Relaxed structures: amorphous Zn40Ga27Al17Sn16 oxide

A learned potential made each cell by melting and quenching, and DFT then relaxed it at 0 K.

A cell of the glass, with its volume free (Al7Ga11O58Sn7Zn17), relaxed in r2SCAN+rVV10:
100
Lattice="10.6391 0 0 0 10.6391 0 0 0 10.6391" pbc="T T T"
O 10.027 2.151 0.045
Ga 7.111 9.423 0.105
O 1.934 7.639 0.342
Ga 3.286 0.614 0.353
O 7.416 3.129 0.351
O 4.737 4.348 0.469
O 2.126 2.004 0.628
Al 5.392 5.949 0.835
Zn 3.865 8.25 0.869
O 9.804 7.082 0.99
O 7.082 6.036 1.079
Sn 5.603 2.667 1.198
Ga 9.043 2.932 1.321
Sn 0.717 5.86 1.365
O 3.15 9.906 1.54
O 10.454 10.068 1.601
O 7.407 8.92 1.827
Zn 1.49 8.948 1.922
O 9.765 4.54 1.955
O 4.653 6.954 2.137
Zn 9.282 8.576 2.174
Ga 2.172 2.788 2.316
O 2.089 4.637 2.265
O 6.192 1.052 2.358
O 3.922 2.293 2.523
Zn 8.455 5.904 2.489
O 9.158 1.83 2.796
O 1.433 7.131 2.862
Zn 6.219 7.919 3.05
Al 10.56 0.441 3.077
O 6.123 3.596 3.065
Zn 3.075 6.133 3.175
O 1.011 1.837 3.357
Zn 7.719 0.687 3.556
O 9.334 7.441 3.805
O 1.154 9.747 3.806
O 7.053 6.283 3.89
Sn 5.162 1.797 4.012
Zn 10.176 2.977 4.13
O 9.302 10.383 4.227
Sn 5.808 4.879 4.53
Zn 0.497 7.796 4.573
O 6.487 9.064 4.653
O 10.106 4.76 4.785
O 4.133 5.922 4.763
O 4.084 0.367 4.924
Ga 2.459 10.109 5.003
O 6.742 1.347 5.144
Zn 8.326 8.602 5.071
Zn 8.652 5.895 5.256
O 4.8 3.278 5.455
O 3.518 8.615 5.494
O 1.952 3.581 5.621
Ga 5.153 9.623 5.745
O 9.852 1.927 5.828
Al 0.855 4.885 5.827
O 1.51 6.512 5.765
Ga 10.075 0.065 5.973
O 7.171 4.578 5.979
O 10.198 8.801 6.133
O 1.387 0.138 6.364
Zn 6.78 2.728 6.524
Al 3.388 3.431 6.545
Sn 3.36 6.792 6.467
O 8.252 7.171 6.765
O 5.287 7.219 7.138
Ga 10.168 2.784 7.38
O 0.088 4.551 7.413
Zn 6.855 6.017 7.45
O 8.693 10.423 7.365
O 3.512 4.953 7.494
O 3.544 2.003 7.594
O 5.146 10.016 7.594
Ga 2.035 0.861 7.901
Sn 9.324 8.519 7.965
O 6.23 1.708 8.094
O 8.523 2.695 8.245
O 2.867 7.93 8.19
Ga 7.831 0.939 8.516
O 0.78 2.017 8.457
Al 4.697 0.975 8.562
O 0.055 7.113 8.582
O 6.347 4.647 8.673
Sn 4.794 8.343 8.721
Al 10.523 5.424 8.902
O 0.16 9.621 9.126
O 3.093 0.009 9.173
Zn 4.479 4.882 9.165
Ga 1.389 8.214 9.328
Al 7.711 3.844 9.377
O 8.913 5.107 9.446
O 7.824 8.229 9.372
O 4.732 6.746 10.009
Zn 1.007 3.002 10.124
O 8.047 0.251 10.191
O 0.99 4.943 10.18
O 4.829 1.487 10.356
Zn 8.307 6.669 10.42
O 5.296 9.327 10.367
Zn 10.081 0.248 10.476

A cell of the glass, with its volume free (Al7Ga11O58Sn7Zn17), relaxed in r2SCAN+rVV10:
100
Lattice="10.7171 0 0 0 10.7171 0 0 0 10.7171" pbc="T T T"
O 6.435 5.309 0.073
Sn 3.598 6.338 0.078
O 2.457 8.162 0.147
Ga 0.66 7.747 0.195
O 7.137 10.023 0.342
O 5.489 2.865 0.701
O 8.429 3.534 0.718
O 4.982 7.641 0.739
O 10.252 9.106 0.661
O 1.317 0.705 0.879
O 8.233 6.924 1.022
O 2.791 3.113 1.289
Al 6.73 3.967 1.32
Zn 4.063 9.302 1.539
O 0.27 6.604 1.617
Ga 6.454 6.994 1.643
Zn 1.266 4.947 1.751
Ga 0.012 10.417 1.806
O 9.212 0.712 1.939
Al 1.596 2.064 1.946
O 2.996 5.915 2.034
O 0.322 3.257 2.052
Zn 4.468 2.146 2.156
Zn 7.423 10.19 2.262
Ga 9.361 6.431 2.433
Sn 9.107 2.734 2.451
O 6.137 5.325 2.48
O 3.924 0.353 2.624
O 7.141 2.897 2.831
O 6.567 8.405 2.858
O 9.16 4.835 3.349
O 3.284 8.691 3.262
Al 2.855 6.969 3.43
O 0.888 9.739 3.364
O 1.759 1.42 3.586
Al 2.645 10.417 3.71
O 9.358 7.752 3.781
O 7.133 0.203 4.006
O 4.714 3.114 4.003
Zn 5.162 8.352 4.143
Sn 5.346 5 4.262
Zn 6.533 1.994 4.44
O 9.518 2.164 4.352
O 4.237 6.597 4.433
O 1.39 6.784 4.391
Ga 0.285 8.3 4.394
Sn 0.643 2.147 5.071
Zn 8.953 4.04 5.151
Zn 8.374 6.886 5.224
O 6.873 5.742 5.319
Ga 7.341 9.931 5.489
O 2.877 10.336 5.508
O 5.699 9.063 5.819
Zn 4.072 2.718 5.872
O 0.081 3.891 5.905
Zn 0.772 5.75 5.931
O 7.38 3.321 6.07
O 2.285 2.388 6.23
O 0.441 8.779 6.225
O 5.443 1.407 6.293
O 8.188 8.517 6.35
O 4.627 4.606 6.359
O 0.209 0.82 6.576
O 9.767 6.403 6.574
Zn 4.545 10.412 6.645
O 7.976 0.399 6.777
Ga 1.533 10.191 6.764
Ga 6.439 4.813 6.976
Zn 1.319 3.303 7.547
Zn 6.451 8.093 7.536
Al 9.514 0.624 7.622
Sn 6.981 1.972 7.589
O 1.662 5.298 7.65
Sn 9.778 8.097 7.673
Zn 3.631 5.489 7.804
O 6.723 6.264 8.04
O 6.212 3.631 8.447
O 5.251 9.421 8.379
O 2.359 10.086 8.393
O 8.885 2.019 8.464
O 9.9 9.944 8.565
O 3.784 7.084 8.854
Al 0.532 5.464 9.075
O 0.302 7.272 9.12
O 8.238 7.992 9.079
O 5.976 1.353 9.212
Ga 3.493 8.85 9.234
O 0.715 3.385 9.348
O 9.485 5.12 9.273
O 3.387 2.197 9.355
Al 5.062 2.945 9.695
O 4.006 4.584 9.722
Zn 9.436 3.216 9.839
Sn 7.857 6.139 9.762
Ga 5.796 10.42 9.906
Zn 2.502 0.619 10.019
Ga 2.43 3.567 10.211
Zn 8.775 9.516 10.227
O 1.694 5.401 10.475
O 4.063 10.202 10.544

A cell of the glass, with its volume free (Al8Ga12O59Sn6Zn17), relaxed in r2SCAN+rVV10:
102
Lattice="10.7095 0 0 0 10.7095 0 0 0 10.7095" pbc="T T T"
O 8.768 0.375 0.102
Sn 6.752 0.457 0.063
O 4.758 0.687 0.115
Sn 5.726 7.499 0.149
O 0.402 9.543 0.181
O 3.028 3.412 0.34
O 9.024 4.197 0.254
Sn 9.136 9.05 0.361
O 7.092 8.988 0.459
Zn 9.74 2.145 0.62
O 9.816 7.083 0.633
Al 1.53 4.182 0.721
Ga 7.427 3.636 0.876
O 1.991 0.537 1.152
O 5.767 4.176 1.323
O 1.84 5.647 1.646
Zn 3.862 0.284 1.748
O 0.542 3.157 1.85
Zn 3.751 6.199 1.858
Zn 0.438 6.97 2.046
Ga 0.86 9.921 2.021
O 6.521 0.364 2.142
O 5.296 7.399 2.081
O 8.448 2.599 2.184
O 9.635 9.376 2.276
O 1.696 8.383 2.714
Ga 1.698 1.944 2.768
Zn 4.759 3.349 2.808
Zn 5.826 9.152 2.844
O 3.553 1.839 3.029
Al 7.356 1.568 3.105
O 3.998 9.752 3.296
O 0.73 0.493 3.392
O 3.764 5.025 3.409
Zn 10.011 3.719 3.504
O 10.618 5.803 3.605
Zn 1.801 5.014 3.699
Ga 8.724 9.598 3.849
O 6.307 2.705 3.938
O 7.241 8.539 4.011
Al 2.904 8.487 4.077
O 8.153 0.612 4.362
O 1.274 3.211 4.366
Zn 3.949 0.486 4.704
Zn 7.364 6.856 4.781
O 6.266 5.309 4.879
Ga 4.483 5.759 4.945
O 10.094 8.954 4.861
O 2.049 7.059 5.022
O 4.474 7.645 5.009
O 8.75 3.65 5.089
Zn 0.656 10.395 5.152
Al 6.951 3.72 5.289
Sn 10.695 7.055 5.254
O 2.432 9.581 5.46
O 5.638 10.427 5.594
O 8.886 6.402 5.81
Ga 7.068 0.796 5.921
O 3.264 1.732 5.942
Al 1.678 2.43 5.937
O 0.349 1.32 6.104
O 3.63 4.623 6.109
Ga 5.445 8.716 6.229
O 0.549 5.278 6.334
O 6.426 2.449 6.508
Sn 9.368 4.64 6.768
Zn 4.377 2.904 6.911
Al 2.192 5.06 7.021
O 0.376 8.054 6.995
Sn 2.41 8.228 7.018
O 8.334 0.288 7.136
O 6.891 7.895 7.089
O 7.328 4.657 7.283
Ga 9.904 1.131 7.498
O 1.762 3.384 7.554
O 4.203 8.945 7.576
O 2.752 6.436 7.894
O 9.78 3 7.96
Ga 7.482 6.403 8.076
Zn 7.673 9.458 8.14
Zn 6.746 3.107 8.443
O 9.301 5.923 8.415
Al 0.051 8.865 8.531
O 0.132 10.613 8.452
O 4.786 3.276 8.751
Al 0.585 3.283 8.887
O 6.212 10.479 8.886
O 2.883 0.526 8.971
O 1.764 8.625 8.971
O 9.105 8.57 9.078
Ga 4.362 10.105 9.138
Zn 2.892 7.29 9.732
O 6.837 6.285 9.778
Zn 3.65 2.045 9.876
O 0.711 4.733 9.909
Ga 1.319 0.267 9.992
O 0.534 2.002 10.033
O 7.098 2.402 10.191
Ga 9.728 5.664 10.184
O 4.246 8.713 10.334
Zn 4.679 4.356 10.373
O 4.121 6.155 10.63

A cell of the glass, with its volume free (Al7Ga11O57Sn7Zn16), relaxed in r2SCAN+rVV10:
98
Lattice="10.5593 0 0 0 10.5593 0 0 0 10.5593" pbc="T T T"
O 4.796 2.783 0.031
Ga 4.148 6.259 0.029
O 2.872 4.942 0.223
Ga 7.213 8.775 0.214
O 8.073 10.428 0.186
Sn 9.366 3.397 0.485
O 8.311 5.185 0.589
O 10.383 8.163 0.62
O 0.495 4.323 0.738
O 5.736 5.541 0.669
O 3.616 7.802 0.836
O 0.703 0.431 0.933
Zn 9.73 9.903 1.216
O 3.664 10.39 1.222
Zn 7.408 1.153 1.595
O 2.54 2.376 1.737
O 7.413 7.829 1.81
Zn 4.556 2.558 1.914
O 9.006 2.363 2.148
Sn 2.075 4.268 2.143
Sn 7.113 5.876 2.153
Zn 0.934 7.81 2.225
Sn 2.129 0.515 2.363
Zn 3.907 8.675 2.519
O 5.836 1.288 2.579
O 1.443 6.036 2.773
O 8.687 10.215 2.84
O 6.589 3.996 2.922
O 3.945 4.243 3.003
O 2.049 9.151 3.133
Ga 8.284 3.45 3.446
Zn 8.51 8.352 3.393
O 8.852 5.224 3.48
O 0.75 3.795 3.76
O 10.196 7.461 3.798
O 5.099 9.257 3.845
Al 5.135 0.471 3.935
O 0.656 0.983 3.903
Al 0.087 5.586 3.906
O 6 6.311 3.867
O 3.367 0.818 4.016
Al 5.271 4.675 4.042
Ga 9.407 0.662 4.159
O 8.393 2.149 4.704
O 7.729 8.046 5.117
Sn 1.321 2.369 5.182
Zn 5.615 7.966 5.203
Zn 2.887 9.776 5.16
O 5.785 1.114 5.413
Zn 7.576 6.04 5.578
Zn 0.248 7.635 5.638
O 2.937 3.342 5.652
O 5.603 4.319 5.734
O 0.449 5.693 5.683
O 9.401 10.331 5.788
O 1.652 8.717 6.311
Zn 4.691 2.679 6.356
Ga 8.555 2.75 6.441
O 3.442 6.242 6.431
Al 8.364 9.035 6.42
O 2.011 0.775 6.478
O 10.426 2.794 6.526
O 8.505 4.604 6.5
O 4.351 8.922 6.56
Ga 2.663 4.672 6.903
O 6.29 6.85 6.856
Zn 0.433 10.245 6.929
Al 6.249 0.657 7.019
Ga 10.292 4.799 7.154
O 9.607 8.082 7.214
Ga 5.257 5.432 7.439
O 7.056 9.705 7.361
O 7.547 1.761 7.574
Sn 2.967 7.828 7.619
O 4.798 1.239 7.814
Ga 3.116 0.611 8.018
O 4.101 4.041 8.002
O 1.322 4.411 8.081
Zn 5.827 8.344 8.101
O 6.661 4.87 8.742
O 9.769 5.738 8.804
O 4.413 6.818 8.821
O 1.479 7.206 8.89
O 3.086 9.517 8.921
O 0.067 10.097 8.858
O 2.183 1.633 9.235
Sn 10.229 8.055 9.155
Zn 8.187 1.19 9.281
Ga 8.035 5.9 9.381
O 8.106 7.755 9.488
O 9.932 2.101 9.628
Zn 3.209 3.224 9.632
Al 0.691 0.942 9.809
Zn 1.16 5.402 9.767
O 5.629 9.104 9.952
Ga 6.144 3.87 10.222
O 7.515 2.652 10.543
Al 3.951 9.313 10.461

A cell of the glass, with its volume free (Al7Ga11O58Sn7Zn17), relaxed in r2SCAN+rVV10:
100
Lattice="10.5299 0 0 0 10.5299 0 0 0 10.5299" pbc="T T T"
Ga 8.395 8.698 0.125
Sn 5.464 3.084 0.229
O 2.755 7.467 0.458
O 1.105 2.435 0.628
O 8.753 1.909 0.668
O 5.074 5.113 0.882
Zn 9.548 6.171 0.891
O 10.06 8.046 0.878
Zn 2.544 0.962 1.087
O 7.701 6.963 1.18
O 4.021 2.243 1.319
Ga 5.304 9.771 1.418
O 7.392 9.751 1.4
O 9.464 4.333 1.511
O 1.881 4.952 1.565
Al 0.635 3.742 1.709
O 0.251 0.324 1.895
O 6.709 3.06 1.926
O 3.447 9.806 1.903
O 5.271 7.979 2.02
Sn 7.551 1.19 2.095
Ga 3.312 7.881 2.165
Zn 10.452 9.094 2.452
Al 6.79 7.371 2.61
O 5.633 0.654 2.702
Ga 4.945 5.126 2.694
Al 4.212 1.932 3.056
Zn 8.004 4.158 3.051
O 1.689 8.264 3.132
O 2.481 1.395 3.185
Al 0.447 1.432 3.316
O 0.646 3.21 3.393
O 6.553 5.704 3.37
O 3.747 6.431 3.433
O 9.054 1.472 3.508
Zn 2.361 4.753 3.501
O 4.162 3.737 3.632
Zn 2.601 9.987 3.777
O 7.214 7.989 4.173
O 9.786 8.588 4.17
O 0.98 5.657 4.434
O 8.934 5.336 4.456
Ga 0.696 7.442 4.481
O 7.16 3.228 4.7
O 0.965 0.451 4.756
O 4.005 9.086 4.836
O 7.233 0.119 4.9
O 4.391 1.52 4.9
Zn 5.398 10.364 4.861
Ga 4.158 7.291 5.127
Ga 8.316 9.144 5.208
Zn 2.439 1.822 5.296
Zn 5.333 3.192 5.267
Al 10.332 4.667 5.343
Sn 7.404 6.233 5.336
Sn 8.352 1.796 5.449
O 9.95 3.013 5.905
O 5.658 6.788 6.126
O 1.146 8.335 6.055
O 3.102 6.291 6.227
Ga 0.442 10.035 6.247
O 9.197 10.477 6.406
O 8.303 7.709 6.536
O 2.215 3.063 6.688
O 0.098 5.681 6.861
O 5.241 3.838 7.073
O 7.812 5.228 7.153
O 7.564 2.033 7.32
O 1.241 0.517 7.518
Zn 0.538 2.544 7.49
Sn 1.706 6.96 7.479
Zn 4.372 5.508 7.654
Ga 6.967 3.701 7.783
Zn 6.492 8.023 7.778
Zn 3.634 2.723 7.914
O 6.439 9.931 7.857
Sn 9.208 6.496 8.103
Zn 8.151 0.331 8.177
O 2.86 8.646 8.286
O 3.889 0.817 8.393
Al 2.46 10.355 8.533
O 0.247 7.689 8.658
O 2.787 5.984 8.844
O 5.343 6.798 8.9
Al 5.392 0.158 9.038
O 9.916 2.4 9.005
O 7.873 7.558 9.231
O 4.049 3.701 9.479
Ga 3.931 7.788 9.585
O 9.18 10.108 9.641
O 7.082 4.035 9.664
O 9.553 5.263 9.652
O 6.154 1.316 10.098
O 4.928 9.364 10.133
O 1.615 10.377 10.116
Ga 8.919 3.566 10.203
Zn 6.557 6.103 10.291
Zn 1.116 8.357 10.294
Sn 10.402 0.984 10.445
Zn 2.94 4.971 10.512

A cell of the glass, with its volume free (Al7Ga11O55Sn6Zn16), relaxed in r2SCAN+rVV10:
95
Lattice="10.4451 0 0 0 10.4451 0 0 0 10.4451" pbc="T T T"
O 4.415 5.466 0.119
O 6.132 3.109 0.213
Al 9.981 4.521 0.303
O 9.439 6.189 0.293
O 10.169 9.041 0.359
O 7.926 0.507 0.603
O 2.061 6.448 0.651
Zn 6.36 9.774 0.699
Ga 7.669 2.302 0.911
Zn 0.437 7.325 1.233
Zn 4.082 1.323 1.318
Zn 0.674 2.204 1.307
O 7.565 8.214 1.252
Ga 5.227 4.309 1.45
O 4.761 10.012 1.667
O 10.346 3.993 1.926
Sn 9.088 9.748 1.888
O 2.415 1.943 2.227
O 3.433 4.669 2.246
O 6.666 5.234 2.17
Al 2.972 6.34 2.19
O 10.162 0.945 2.498
O 4.903 2.687 2.475
Zn 6.301 7.076 2.455
O 4.339 7.416 2.531
O 7.749 2.655 2.712
Zn 8.343 4.517 2.89
O 10.055 8.225 2.875
Al 3.994 9.099 2.926
Al 3.25 3.231 3.256
O 2.304 9.362 3.285
Zn 1.463 0.616 3.406
O 1.679 6.451 3.368
O 7.894 10.223 3.401
Zn 0.667 4.822 3.618
Ga 8.59 1.47 4.002
Zn 6.012 3.039 4.161
O 9.358 5.543 4.233
Zn 8.961 7.439 4.259
Zn 1.218 8.063 4.277
O 1.749 3.432 4.431
O 6.972 7.515 4.351
O 4.713 9.574 4.475
Zn 6.608 9.498 4.559
O 9.349 3.019 4.817
O 4.228 3.512 4.767
O 9.95 0.572 5.14
O 6.844 1.527 5.079
O 2.469 1.092 5.203
O 6.866 4.58 5.163
Zn 0.494 2.196 5.522
Ga 8.675 4.459 5.724
Ga 6.626 6.301 5.735
Ga 3.021 2.875 5.923
O 2.486 8.18 5.944
O 9.836 8.379 5.861
Sn 3.385 9.967 5.948
Al 9.367 10.007 6.394
O 7.562 9.769 6.498
Ga 6.412 0.924 6.707
O 8.272 6.128 6.756
O 0.644 6.094 7.097
O 5.776 7.251 7.104
O 5.062 10.114 7.079
O 1.493 2.798 7.182
O 4.059 2.206 7.359
Ga 9.682 7.289 7.387
O 9.057 3.789 7.537
Sn 2.175 7.314 7.727
Ga 6.888 8.619 7.838
Zn 0.511 4.351 7.865
O 2.568 10.313 7.916
O 9.67 0.364 7.967
O 5.754 4.549 8.026
O 6.842 1.805 8.235
O 3.072 5.62 8.327
Zn 7.673 4.896 8.403
O 0.638 8.339 8.413
Zn 8.822 2.059 8.531
Sn 2.436 1.76 8.732
O 8.492 8.089 8.653
O 3.741 8.006 8.848
Ga 4.316 9.791 8.844
Sn 5.207 2.842 8.917
Sn 5.034 6.3 8.852
O 6.023 9.167 9.345
Ga 0.24 9.947 9.289
O 6.919 6.25 9.627
O 3.31 3.317 9.739
O 0.964 4.367 9.75
O 4.205 0.985 9.758
O 1.007 1.124 9.988
Al 2.645 5.024 10.054
O 8.888 3.188 10.212
Al 8.166 7.304 10.269
